Relaxed structures: P4/mbm Nb3Si2(100) on R-3m KTbS2(0001)

6 cells of Nb3Si2(100) on 10 of KTbS2(0001), with [001] along [1-100]; the film is strained by +0.2% and +0.0% in the plane and +0.1% along its normal. The learned potential PET-MAD placed the film on the substrate, for up to three pairs of terminations. DFT then relaxed up to 6 Å on each side of the interface, with the rest of the substrate held and the rest of the film rigid, and the same atoms of each slab alone.

The interface (30 K, 72 Nb, 60 S, 48 Si and 30 Tb atoms), relaxed in r2SCAN+rVV10:
240
Lattice="-6.0574 -3.4972 0 10.0956 -17.4861 0 0 0 50.4" pbc="T T F"
K 6.03 -17.503 7.23
K 4.011 -14.006 7.23
K 1.992 -10.509 7.23
K -0.027 -7.011 7.23
K -2.047 -3.514 7.23
S 4.044 -18.647 9.103
S 6.047 -15.16 9.064
S 2.025 -15.149 9.103
S 0.006 -11.652 9.103
S 4.027 -11.662 9.064
S -2.013 -8.155 9.103
S 2.008 -8.165 9.064
S -4.032 -4.658 9.103
S -0.011 -4.668 9.064
S -2.03 -1.171 9.064
Tb 8.092 -16.314 10.536
Tb 6.073 -12.816 10.536
Tb 4.054 -9.319 10.536
Tb 2.035 -5.822 10.536
Tb 0.015 -2.325 10.536
Tb 4.016 -16.332 10.585
Tb 1.997 -12.835 10.585
Tb -0.022 -9.338 10.585
Tb -2.042 -5.841 10.585
Tb -4.061 -2.344 10.585
S 6.073 -17.475 12.045
S 4.054 -13.978 12.045
S 8.059 -13.997 12.047
S 2.034 -10.481 12.045
S 6.04 -10.5 12.047
S 0.015 -6.984 12.045
S 4.021 -7.003 12.047
S -2.004 -3.486 12.045
S 2.002 -3.506 12.047
S -0.017 -0.008 12.047
K 4.038 -18.652 14.175
K 2.019 -15.155 14.175
K 6.057 -15.155 14.175
K 0 -11.657 14.175
K 4.038 -11.657 14.175
K -2.019 -8.16 14.175
K 2.019 -8.16 14.175
K -4.038 -4.663 14.175
K 0 -4.663 14.175
K -2.019 -1.166 14.175
S 4.038 -16.32 16.324
S 8.076 -16.32 16.324
S 2.019 -12.823 16.324
S 6.057 -12.823 16.324
S 0 -9.326 16.324
S 4.038 -9.326 16.324
S -2.019 -5.829 16.324
S 2.019 -5.829 16.324
S -4.038 -2.331 16.324
S 0 -2.332 16.324
Tb 6.057 -17.486 17.813
Tb 4.038 -13.989 17.813
Tb 8.076 -13.989 17.813
Tb 2.019 -10.492 17.813
Tb 6.057 -10.492 17.813
Tb 0 -6.995 17.813
Tb 4.038 -6.994 17.813
Tb -2.019 -3.497 17.813
Tb 2.019 -3.497 17.813
Tb 0 0 17.813
S 4.038 -18.652 19.303
S 2.019 -15.155 19.303
S 6.057 -15.155 19.303
S 0 -11.657 19.303
S 4.038 -11.657 19.303
S -2.019 -8.16 19.303
S 2.019 -8.16 19.303
S -4.038 -4.663 19.303
S 0 -4.663 19.303
S -2.019 -1.166 19.303
K 4.038 -16.32 21.451
K 8.076 -16.32 21.451
K 2.019 -12.823 21.451
K 6.057 -12.823 21.451
K 0 -9.326 21.451
K 4.038 -9.326 21.451
K -2.019 -5.829 21.451
K 2.019 -5.829 21.451
K -4.038 -2.331 21.451
K 0 -2.332 21.451
S 4.045 -20.967 23.565
S 2.028 -17.487 23.582
S 6.035 -17.485 23.582
S 0.018 -13.98 23.557
S 4.042 -14.004 23.57
S -2.017 -10.481 23.571
S 2.007 -10.483 23.564
S -4.026 -6.997 23.561
S -0.014 -7.01 23.573
S -2.019 -3.499 23.557
Tb 8.092 -18.632 25.044
Tb 4.064 -11.641 25.023
Tb 0.023 -4.663 25.046
Tb 4.011 -18.659 25.113
Tb 2.012 -15.174 25.082
Tb 6.074 -15.152 25.089
Tb -0.026 -11.655 25.071
Tb -2.042 -8.176 25.105
Tb 2.028 -8.143 25.072
Tb -4.051 -4.676 25.056
S 8.069 -16.337 26.542
S 2.019 -12.819 26.469
S 6.057 -12.81 26.533
S 4.046 -9.325 26.523
S -2.015 -5.825 26.512
S 2.004 -5.834 26.532
S -4.029 -2.345 26.502
S 0.012 -2.325 26.526
S 4.045 -16.303 26.591
S 0.003 -9.316 26.568
K 2.054 -10.577 28.337
K -2.004 -3.501 28.311
K 3.976 -13.833 28.402
K 6.077 -17.611 28.48
K -0.053 -6.933 28.531
Si 4.027 -17.962 31.342
Nb 7.514 -13.499 31.299
Si 0.682 -12.12 31.33
Si 3.687 -10.392 31.346
Nb 4.148 -7.675 31.294
Si -2.66 -6.275 31.314
Si 0.284 -4.572 31.33
Nb 0.784 -1.846 31.298
Si 7.07 -16.202 31.355
Nb 4.488 -15.265 31.378
Nb 1.103 -9.401 31.379
Nb -2.258 -3.58 31.402
Nb 5.28 -20.155 32.207
Nb 8.335 -18.392 32.208
Nb 1.926 -14.317 32.204
Nb 4.96 -12.573 32.209
Nb -1.451 -8.488 32.211
Nb 1.598 -6.734 32.214
Si 3.171 -16.507 33.11
Si 6.228 -14.741 33.111
Si -0.195 -10.677 33.105
Si 2.861 -8.913 33.106
Si -3.56 -4.857 33.109
Si -0.498 -3.085 33.11
Nb 5.687 -17.331 33.483
Nb 8.717 -15.583 33.483
Nb 2.319 -11.501 33.486
Nb 5.352 -9.755 33.473
Nb -1.043 -5.677 33.489
Nb 1.99 -3.935 33.46
Nb 4.029 -14.462 34.481
Nb 7.053 -12.704 34.482
Nb 0.663 -8.634 34.483
Nb 3.689 -6.879 34.485
Nb -2.7 -2.808 34.481
Nb 0.324 -1.05 34.487
Si 4.891 -19.448 34.73
Si 7.918 -17.699 34.73
Si 1.523 -13.618 34.729
Si 4.552 -11.867 34.73
Si -1.845 -7.79 34.733
Si 1.188 -6.038 34.733
Nb 3.624 -17.257 35.609
Nb 6.654 -15.508 35.609
Nb 0.258 -11.428 35.606
Nb 3.288 -9.678 35.607
Nb -3.108 -5.602 35.607
Nb -0.075 -3.851 35.606
Si 2.361 -15.075 36.471
Si 5.39 -13.326 36.471
Si -1.004 -9.246 36.471
Si 2.025 -7.497 36.471
Si -4.369 -3.417 36.471
Si -1.341 -1.669 36.471
Nb 6.239 -18.285 36.771
Nb 9.268 -16.537 36.771
Nb 2.874 -12.457 36.771
Nb 5.903 -10.708 36.771
Nb -0.491 -6.628 36.771
Nb 2.538 -4.879 36.771
Nb 4.556 -15.372 37.824
Nb 7.585 -13.623 37.824
Nb 1.191 -9.543 37.824
Nb 4.22 -7.794 37.824
Nb -2.174 -3.714 37.824
Nb 0.854 -1.966 37.824
Si 4.044 -17.99 38.124
Si 7.072 -16.241 38.124
Si 0.678 -12.161 38.124
Si 3.707 -10.412 38.124
Si -2.687 -6.332 38.124
Si 0.342 -4.584 38.124
Nb 5.304 -20.17 38.962
Nb 8.333 -18.421 38.962
Nb 1.939 -14.341 38.962
Nb 4.968 -12.592 38.962
Nb -1.426 -8.512 38.962
Nb 1.602 -6.764 38.962
Si 3.205 -16.533 39.837
Si 6.233 -14.784 39.837
Si -0.161 -10.704 39.837
Si 2.868 -8.956 39.837
Si -3.526 -4.875 39.837
Si -0.497 -3.127 39.837
Nb 5.713 -17.38 40.098
Nb 8.741 -15.632 40.098
Nb 2.347 -11.552 40.098
Nb 5.376 -9.803 40.098
Nb -1.018 -5.723 40.098
Nb 2.011 -3.974 40.098
Nb 4.009 -14.425 41.109
Nb 7.037 -12.676 41.109
Nb 0.643 -8.596 41.109
Nb 3.672 -6.847 41.109
Nb -2.722 -2.767 41.109
Nb 0.307 -1.019 41.109
Si 4.867 -19.413 41.44
Si 7.896 -17.665 41.44
Si 1.502 -13.585 41.44
Si 4.531 -11.836 41.44
Si -1.863 -7.756 41.44
Si 1.166 -6.008 41.44
Nb 3.607 -17.238 42.342
Nb 6.636 -15.489 42.342
Nb 0.242 -11.409 42.342
Nb 3.27 -9.66 42.342
Nb -3.123 -5.58 42.342
Nb -0.095 -3.832 42.342
Nb 6.177 -18.188 43.243
Nb 9.206 -16.44 43.243
Si 2.327 -15.018 43.198
Si 5.356 -13.269 43.198
Nb 2.812 -12.36 43.243
Nb 5.84 -10.611 43.243
Si -1.038 -9.189 43.198
Si 1.99 -7.441 43.198
Nb -0.554 -6.531 43.243
Nb 2.475 -4.782 43.243
Si -4.403 -3.36 43.198
Si -1.375 -1.612 43.198

The strained slab of P4/mbm Nb3Si2(100) alone (72 Nb and 48 Si atoms), relaxed in r2SCAN+rVV10:
120
Lattice="-6.0574 -3.4972 0 10.0956 -17.4861 0 0 0 25.6" pbc="T T F"
Si 4.027 -17.95 6.834
Si 7.056 -16.201 6.834
Nb 4.483 -15.241 6.836
Nb 7.511 -13.493 6.836
Si 0.662 -12.121 6.834
Si 3.691 -10.372 6.834
Nb 1.117 -9.413 6.837
Nb 4.146 -7.664 6.837
Si -2.703 -6.292 6.834
Si 0.325 -4.544 6.834
Nb -2.248 -3.584 6.836
Nb 0.781 -1.835 6.836
Nb 5.288 -20.134 7.715
Nb 8.317 -18.386 7.715
Nb 1.923 -14.306 7.715
Nb 4.952 -12.557 7.715
Nb -1.442 -8.477 7.715
Nb 1.587 -6.728 7.715
Si 3.183 -16.488 8.605
Si 6.212 -14.739 8.606
Si -0.182 -10.659 8.606
Si 2.846 -8.91 8.606
Si -3.547 -4.83 8.606
Si -0.519 -3.082 8.605
Nb 5.684 -17.322 8.984
Nb 8.713 -15.574 8.984
Nb 2.319 -11.493 8.984
Nb 5.348 -9.745 8.984
Nb -1.046 -5.665 8.984
Nb 1.983 -3.916 8.984
Nb 4.025 -14.449 9.984
Nb 7.054 -12.701 9.984
Nb 0.66 -8.621 9.984
Nb 3.688 -6.872 9.984
Nb -2.705 -2.792 9.984
Nb 0.323 -1.043 9.984
Si 4.886 -19.436 10.235
Si 7.915 -17.688 10.235
Si 1.521 -13.608 10.235
Si 4.549 -11.859 10.235
Si -1.844 -7.779 10.235
Si 1.184 -6.03 10.235
Nb 3.622 -17.247 11.109
Nb 6.651 -15.499 11.109
Nb 0.257 -11.419 11.109
Nb 3.286 -9.67 11.109
Nb -3.108 -5.59 11.109
Nb -0.08 -3.841 11.109
Si 2.359 -15.066 11.975
Si 5.388 -13.317 11.975
Si -1.006 -9.237 11.975
Si 2.023 -7.488 11.975
Si -4.371 -3.408 11.975
Si -1.343 -1.66 11.975
Nb 6.237 -18.276 12.275
Nb 9.266 -16.528 12.275
Nb 2.872 -12.448 12.275
Nb 5.901 -10.699 12.275
Nb -0.493 -6.619 12.275
Nb 2.536 -4.87 12.275
Nb 4.554 -15.363 13.328
Nb 7.583 -13.614 13.328
Nb 1.189 -9.534 13.328
Nb 4.218 -7.785 13.328
Nb -2.176 -3.705 13.328
Nb 0.853 -1.957 13.328
Si 4.042 -17.981 13.628
Si 7.07 -16.232 13.628
Si 0.676 -12.152 13.628
Si 3.705 -10.403 13.628
Si -2.689 -6.323 13.628
Si 0.34 -4.575 13.628
Nb 5.302 -20.161 14.466
Nb 8.331 -18.412 14.466
Nb 1.937 -14.332 14.466
Nb 4.966 -12.584 14.466
Nb -1.428 -8.503 14.466
Nb 1.6 -6.755 14.466
Si 3.203 -16.524 15.341
Si 6.231 -14.775 15.341
Si -0.163 -10.695 15.341
Si 2.866 -8.947 15.341
Si -3.528 -4.866 15.341
Si -0.499 -3.118 15.341
Nb 5.711 -17.371 15.601
Nb 8.739 -15.623 15.601
Nb 2.345 -11.543 15.601
Nb 5.374 -9.794 15.601
Nb -1.02 -5.714 15.601
Nb 2.009 -3.965 15.601
Nb 4.007 -14.416 16.613
Nb 7.035 -12.667 16.613
Nb 0.641 -8.587 16.613
Nb 3.67 -6.838 16.613
Nb -2.724 -2.758 16.613
Nb 0.305 -1.01 16.613
Si 4.865 -19.404 16.944
Si 7.894 -17.656 16.944
Si 1.5 -13.576 16.944
Si 4.529 -11.827 16.944
Si -1.865 -7.747 16.944
Si 1.164 -5.999 16.944
Nb 3.605 -17.229 17.846
Nb 6.634 -15.48 17.846
Nb 0.24 -11.4 17.846
Nb 3.268 -9.651 17.846
Nb -3.125 -5.571 17.846
Nb -0.097 -3.823 17.846
Nb 6.175 -18.179 18.747
Nb 9.204 -16.431 18.747
Si 2.325 -15.009 18.702
Si 5.354 -13.26 18.702
Nb 2.81 -12.351 18.747
Nb 5.838 -10.602 18.747
Si -1.04 -9.18 18.702
Si 1.988 -7.431 18.702
Nb -0.556 -6.522 18.747
Nb 2.473 -4.773 18.747
Si -4.405 -3.351 18.702
Si -1.377 -1.603 18.702
